Relaxed structures: SrHfZr2N4

One point defect at a time was put into SrHfZr2N4: Sr vacancy; Hf vacancy. The perfect cell has 32 atoms. Its lattice was held, and the atoms relaxed.

SrHfZr2N4 (R3m), relaxed in r2SCAN:
{"group": "R3m", "cell": {"a": 3.284, "c": 33.639}, "sites": [["Hf", "3a", 0, 0, 0.2453], ["N", "3a", 0, 0, 0.1271], ["N", "3a", 0, 0, 0.3858], ["N", "3a", 0, 0, 0.612], ["N", "3a", 0, 0, 0.8733], ["Sr", "3a", 0, 0, 0.9998], ["Zr", "3a", 0, 0, 0.4994], ["Zr", "3a", 0, 0, 0.754]]}

SrHfZr2N4 (R3m), relaxed in PBEsol:
{"group": "R3m", "cell": {"a": 3.261, "c": 33.387}, "sites": [["Hf", "3a", 0, 0, 0.2452], ["N", "3a", 0, 0, 0.1272], ["N", "3a", 0, 0, 0.3857], ["N", "3a", 0, 0, 0.6123], ["N", "3a", 0, 0, 0.873], ["Sr", "3a", 0, 0, 0.9997], ["Zr", "3a", 0, 0, 0.4994], ["Zr", "3a", 0, 0, 0.754]]}

A neutral Sr vacancy in SrHfZr2N4 (R3m), 32-atom cell, relaxed in r2SCAN:
{"group": "R3m", "cell": {"a": 6.567, "c": 33.639}, "sites": [["Hf", "3a", 0, 0, 0.2449], ["Hf", "9b", 0.1691, 0.3382, 0.5798], ["N", "3a", 0, 0, 0.1267], ["N", "3a", 0, 0, 0.3852], ["N", "3a", 0, 0, 0.6124], ["N", "3a", 0, 0, 0.8735], ["N", "9b", 0.0037, 0.5019, 0.1275], ["N", "9b", 0.0078, 0.5039, 0.3882], ["N", "9b", 0.1686, 0.3371, 0.2059], ["N", "9b", 0.1701, 0.3401, 0.9431], ["Sr", "9b", 0.1667, 0.3335, 0.3332], ["Zr", "3a", 0, 0, 0.4996], ["Zr", "3a", 0, 0, 0.7543], ["Zr", "9b", 0.0051, 0.5026, 0.7528], ["Zr", "9b", 0.1668, 0.3336, 0.8327]]}

A neutral Sr vacancy in SrHfZr2N4 (R3m), 32-atom cell, relaxed in PBEsol:
{"group": "R3m", "cell": {"a": 6.521, "c": 33.387}, "sites": [["Hf", "3a", 0, 0, 0.245], ["Hf", "9b", 0.1689, 0.3378, 0.5797], ["N", "3a", 0, 0, 0.1269], ["N", "3a", 0, 0, 0.3851], ["N", "3a", 0, 0, 0.6127], ["N", "3a", 0, 0, 0.8732], ["N", "9b", 0.0033, 0.5017, 0.1275], ["N", "9b", 0.0073, 0.5036, 0.3879], ["N", "9b", 0.1684, 0.3367, 0.2058], ["N", "9b", 0.1699, 0.3397, 0.9435], ["Sr", "9b", 0.1667, 0.3335, 0.3332], ["Zr", "3a", 0, 0, 0.4996], ["Zr", "3a", 0, 0, 0.7542], ["Zr", "9b", 0.0047, 0.5024, 0.7529], ["Zr", "9b", 0.1668, 0.3335, 0.8328]]}

A neutral Hf vacancy in SrHfZr2N4 (R3m), 32-atom cell, relaxed in r2SCAN:
{"group": "R3m", "cell": {"a": 6.567, "c": 33.639}, "sites": [["Hf", "9b", 0.172, 0.344, 0.5816], ["N", "3a", 0, 0, 0.128], ["N", "3a", 0, 0, 0.3856], ["N", "3a", 0, 0, 0.6119], ["N", "3a", 0, 0, 0.8732], ["N", "9b", 0.0027, 0.5014, 0.3863], ["N", "9b", 0.031, 0.5155, 0.6137], ["N", "9b", 0.1684, 0.3369, 0.4608], ["N", "9b", 0.1749, 0.3499, 0.2014], ["Sr", "3a", 0, 0, 0.0011], ["Sr", "9b", 0.0088, 0.5044, 0.997], ["Zr", "3a", 0, 0, 0.5004], ["Zr", "3a", 0, 0, 0.7526], ["Zr", "9b", 0.0003, 0.5002, 0.7539], ["Zr", "9b", 0.1712, 0.3423, 0.8346]]}

A neutral Hf vacancy in SrHfZr2N4 (R3m), 32-atom cell, relaxed in PBEsol:
{"group": "R3m", "cell": {"a": 6.521, "c": 33.387}, "sites": [["Hf", "9b", 0.1715, 0.3429, 0.5813], ["N", "3a", 0, 0, 0.128], ["N", "3a", 0, 0, 0.3856], ["N", "3a", 0, 0, 0.6122], ["N", "3a", 0, 0, 0.8729], ["N", "9b", 0.0023, 0.5011, 0.3862], ["N", "9b", 0.0297, 0.5148, 0.6138], ["N", "9b", 0.1684, 0.3367, 0.4608], ["N", "9b", 0.1743, 0.3486, 0.2017], ["Sr", "3a", 0, 0, 0.0009], ["Sr", "9b", 0.0082, 0.5041, 0.997], ["Zr", "3a", 0, 0, 0.5002], ["Zr", "3a", 0, 0, 0.7529], ["Zr", "9b", 0.0003, 0.5001, 0.7539], ["Zr", "9b", 0.1707, 0.3414, 0.8346]]}
